Relaxed crystal structures

CuAu6Al2 (Fmmm), relaxed in r2SCAN+rVV10:
{"group": "Fmmm", "cell": {"a": 4.213, "b": 10.724, "c": 12.678}, "sites": [["Cu", "4a", 0, 0, 0], ["Au", "8h", 0, 0.3416, 0], ["Au", "16m", 0, 0.1496, 0.1697], ["Al", "8i", 0, 0, 0.3428]]}

Zr6FeAl2 (P-62m), relaxed in r2SCAN+rVV10:
{"group": "P-62m", "cell": {"a": 7.933, "c": 3.32}, "sites": [["Zr", "3f", 0.3973, 0, 0], ["Zr", "3g", 0.7492, 0, 0.5], ["Fe", "1a", 0, 0, 0], ["Al", "2d", "1/3", "2/3", 0.5]]}

Lu6Al2C (P4/mmm), relaxed in r2SCAN+rVV10:
{"group": "P4/mmm", "cell": {"a": 4.674, "c": 9.285}, "sites": [["Lu", "2e", 0, 0.5, 0.5], ["Lu", "2f", 0, 0.5, 0], ["Lu", "2g", 0, 0, 0.2498], ["Al", "2h", 0.5, 0.5, 0.2534], ["C", "1a", 0, 0, 0]]}

Lu6Al2C (Fm-3m), relaxed in r2SCAN+rVV10:
{"group": "Fm-3m", "cell": {"a": 9.312}, "sites": [["Lu", "24e", 0.2476, 0, 0], ["Al", "8c", 0.25, 0.25, 0.25], ["C", "4a", 0, 0, 0]]}

Au6InAl2 (C2/c), relaxed in r2SCAN+rVV10:
{"group": "C2/c", "cell": {"a": 12.029, "b": 9.103, "c": 5.96, "beta": 96.33}, "sites": [["Au", "8f", 0.0444, 0.148, 0.0286], ["Au", "8f", 0.1427, 0.3262, 0.4133], ["Au", "8f", 0.2221, 0.3865, 0.9137], ["In", "4e", 0, 0.5692, 0.25], ["Al", "8f", 0.1546, 0.102, 0.6837]]}

Au6InAl2 (I4/mmm), relaxed in r2SCAN+rVV10:
{"group": "I4/mmm", "cell": {"a": 3.425, "c": 26.168}, "sites": [["In", "2a", 0, 0, 0], ["Au", "4e", 0, 0, 0.1182], ["Au", "4e", 0, 0, 0.2216], ["Au", "4e", 0, 0, 0.4413], ["Al", "4e", 0, 0, 0.3308]]}

Au2Al (I4/mmm), relaxed in r2SCAN+rVV10:
{"group": "I4/mmm", "cell": {"a": 3.322, "c": 8.798}, "sites": [["Au", "4e", 0, 0, 0.3439], ["Al", "2a", 0, 0, 0]]}

SrMg6Al2 (P4/mmm), relaxed in r2SCAN+rVV10:
{"group": "P4/mmm", "cell": {"a": 4.661, "c": 10.023}, "sites": [["Sr", "1a", 0, 0, 0], ["Mg", "1b", 0, 0, 0.5], ["Mg", "1d", 0.5, 0.5, 0.5], ["Mg", "4i", 0, 0.5, 0.2898], ["Al", "2h", 0.5, 0.5, 0.1301]]}

SrMg6Al2 (R-3m), relaxed in r2SCAN+rVV10:
{"group": "R-3m", "cell": {"a": 6.271, "c": 20.307}, "sites": [["Sr", "3a", 0, 0, 0], ["Al", "6c", 0, 0, 0.3331], ["Mg", "18h", 0.501, 0.499, 0.1081]]}
